Relaxed surfaces of BaLiSnTaO6 (R3)

Miller indices refer to the conventional cell with roughly a = 5.7 Å, c = 13.9 Å. A slab's termination, or an adsorbate's site, needn't be the most stable one. Unless it was free, the lattice is the bulk crystal's, which may come from another functional.

A (01-12) slab (3 Ba, 3 Li, 18 O, 3 Sn and 3 Ta atoms), relaxed in r2SCAN with the first 10 atoms held:
30
Lattice="5.6509 0 0 0 5.7458 0 0 0 26.5216" pbc="T T F"
Li 2.825 2.367 11.928
Ba 0 0.135 12.371
O 2.937 0.273 12.432
O 5.4 3.05 12.358
O 1.568 1.755 14.235
Ta 2.825 0.23 14.418
Sn 0 3.043 14.376
O 1.333 4.661 14.401
O 4.334 1.508 14.593
O 4.207 4.551 14.56
Ba 2.85 2.926 8.251
O 2.397 5.693 8.355
O 0.215 3.172 8.458
Li 0.539 5.172 8.733
O 4.544 4.654 10.209
Sn 2.866 0.053 10.281
O 4.091 1.782 10.314
Ta 0.046 2.98 10.335
O 1.326 1.504 10.525
O 1.612 4.199 10.644
Li 5.556 0.005 15.571
O 2.636 0.268 16.408
O 0.063 3.121 16.496
Ba 2.821 3.107 16.479
Sn 2.776 0.247 18.412
Ta 5.64 3.115 18.359
O 4.206 1.751 18.527
O 4.214 4.501 18.504
O 1.364 1.747 18.634
O 1.37 4.489 18.623

A (11-20) slab (4 Ba, 4 Li, 24 O, 4 Sn and 4 Ta atoms), relaxed in r2SCAN with the first 16 atoms held:
40
Lattice="5.7458 0 0 0.1882 8.0568 0 0 0 27.2294" pbc="T T F"
O 5.829 3.979 11.919
Ta 5.788 2.011 12.17
Ba 2.914 3.992 12.17
Sn 5.822 5.998 12.17
Li 2.367 7.578 12.17
O 0.085 0.025 12.281
O 1.694 6.022 13.502
O 4.363 2.153 13.551
O 1.32 2.186 13.678
O 4.534 5.857 13.737
O 3.05 8.008 14.744
Sn 2.855 1.969 14.995
Li 5.146 3.55 14.995
Ta 3.009 6.039 14.995
Ba 5.881 8.02 14.995
O 3.052 4.053 15.107
O 4.201 2.155 7.972
Li 4.323 4.045 8.02
O 4.414 5.948 8.225
Ba 5.606 0.094 8.982
O 2.735 8.001 9.011
Sn 2.947 2.021 9.43
O 2.818 4.158 9.423
Ta 3.08 6.114 9.505
O 1.377 6.228 10.611
O 1.442 1.885 10.732
O 4.341 1.822 10.852
O 4.118 6.355 11.028
O 1.471 6.01 16.236
O 4.299 2.025 16.425
O 1.376 2.1 16.402
O 4.247 6.127 16.572
Ta 0.123 2.012 17.749
Sn 5.869 6.058 17.737
O 5.562 0.095 17.895
O 5.483 3.965 17.983
Ba 2.787 4.104 18.085
O 1.28 1.933 19.181
O 1.414 6.099 19.173
Li 1.427 8.019 19.326

A (11-23) slab (5 Ba, 5 Li, 30 O, 5 Sn and 5 Ta atoms), relaxed in r2SCAN with the first 16 atoms held:
50
Lattice="5.7458 0 0 2.7788 9.3849 0 0 0 27.8863" pbc="T T F"
Ta 5.788 1.689 12.126
Li 7.925 7.861 12.303
O 1.567 2.903 12.501
O 5.831 7.544 12.709
O 4.472 3.044 12.751
Sn 2.855 4.259 13.301
Ba 2.914 0.838 13.915
O 5.829 1.071 14.011
O 7.066 5.355 14.062
O 4.363 5.484 14.087
Ta 5.788 6.793 14.551
Li 5.146 3.58 14.728
O 7.313 8.007 14.926
O 3.052 3.263 15.135
O 4.472 8.148 15.177
Sn 2.855 9.362 15.727
O 0.696 2.209 7.52
Li 2.415 1.697 8.181
Sn 5.769 3.611 8.631
O 4.113 4.649 8.826
Ba 5.681 0.092 9.037
O 7.147 4.96 8.984
O 2.975 0.216 9.051
Ta 2.893 5.911 9.797
O 4.31 7.189 9.931
O 5.669 2.528 10.285
O 7.349 7.3 10.255
Sn 5.653 8.607 10.78
O 1.287 0.257 11.511
O 2.954 5.239 11.493
O 4.404 0.35 11.615
Ba 5.759 5.117 11.636
Ba 2.938 5.834 16.297
O 5.791 6.087 16.358
O 4.176 0.883 16.496
O 1.533 1.194 16.489
Li 5.465 8.943 16.868
Ta 2.964 2.492 17.087
O 4.569 3.634 17.248
O 1.754 3.945 17.487
O 3.11 8.367 17.583
Sn 5.793 4.946 18.27
O 2.966 1.981 18.88
O 4.119 5.963 18.945
O 6.956 6.56 18.867
Ta 2.864 7.346 19.145
Ba 5.662 1.517 19.202
Li 2.26 3.661 19.563
O 6.173 3.834 19.831
O 2.935 8.556 20.459

A (01-15) slab (10 Ba, 10 Li, 60 O, 10 Sn and 10 Ta atoms), relaxed in r2SCAN with the first 32 atoms held:
100
Lattice="5.6509 0 0 0 18.857 0 0 0 28.0747" pbc="T T F"
Li 2.825 7.37 12.049
Li 0 16.798 12.049
Sn 0 1.74 12.097
Sn 2.825 11.168 12.097
O 5.4 7.803 12.73
O 2.574 17.232 12.73
O 1.333 3.192 12.81
O 4.158 12.62 12.81
O 4.207 3.025 12.907
O 1.381 12.453 12.907
Ta 2.825 4.374 13.387
Ta 0 13.802 13.387
O 1.568 5.83 13.874
O 4.393 15.259 13.874
Ba 2.825 0.929 13.951
Ba 0 10.358 13.951
O 0.112 1.028 14.065
O 4.334 5.454 14.092
O 2.937 10.456 14.065
O 1.509 14.883 14.092
Li 0 3.136 14.504
Li 2.825 12.565 14.504
Sn 0 6.935 14.552
Sn 2.825 16.363 14.552
O 2.574 3.57 15.184
O 5.4 12.998 15.184
O 1.333 8.387 15.265
O 4.158 17.815 15.265
O 4.207 8.22 15.362
O 1.381 17.648 15.362
Ta 0 0.14 15.842
Ta 2.825 9.569 15.842
O 2.855 11.88 7.437
O 4.576 2.392 7.607
O 1.441 2.307 8.203
Li 3.07 1.727 8.291
O 1.179 14.338 8.482
Ta 0.043 3.449 8.607
Ta 2.636 13.154 8.664
Ba 0.173 0.188 8.766
O 1.303 5.019 8.876
O 4.357 4.953 8.929
Ba 2.857 9.572 8.886
O 4.153 14.164 9.061
O 3.055 18.818 9.1
O 0.175 9.568 9.223
Sn 2.841 5.87 9.683
Sn 5.644 15.391 9.721
O 4.112 7.493 10.213
O 2.326 12.137 10.207
O 1.389 16.763 10.173
O 5.419 2.714 10.331
O 1.454 7.345 10.409
O 4.289 16.67 10.442
Li 0.264 11.155 10.478
Ta 0.007 8.556 10.811
Ta 2.862 18.15 10.817
O 4.32 10.175 11.236
O 1.445 0.515 11.33
Ba 0 5.194 11.55
O 0.144 14.594 11.54
O 4.293 0.304 11.61
O 2.922 5.297 11.603
O 1.391 9.871 11.554
Ba 2.841 14.744 11.679
O 1.587 11.051 16.237
O 4.392 1.578 16.311
Ba 0.002 15.525 16.342
Ba 2.82 6.114 16.36
O 0.162 6.229 16.466
O 4.346 10.615 16.538
O 3.011 15.656 16.458
O 1.478 1.19 16.576
Sn 2.824 2.703 17.043
Li 5.533 8.142 17.073
Sn 0.031 12.078 17.052
Li 2.866 17.591 17.076
O 1.313 13.709 17.528
O 4.134 4.262 17.563
O 2.508 8.763 17.641
O 1.238 3.906 17.671
O 4.089 13.307 17.685
O 5.268 18.154 17.698
Ta 2.852 14.619 18.32
Ta 0.045 5.294 18.356
O 4.616 6.99 18.625
O 1.901 16.472 18.561
Ba 0.026 1.943 18.974
O 2.999 2.192 18.973
O 1.754 6.156 19.027
O 0.218 11.637 18.983
O 4.69 15.45 18.994
Sn 2.913 7.72 19.327
Ba 2.896 11.217 19.272
Sn 0.149 17.05 19.309
Li 3.288 4.096 19.438
Li 0.448 13.527 19.424
O 5.182 4.397 19.886
O 2.324 13.896 19.912
O 2.915 9.066 20.638
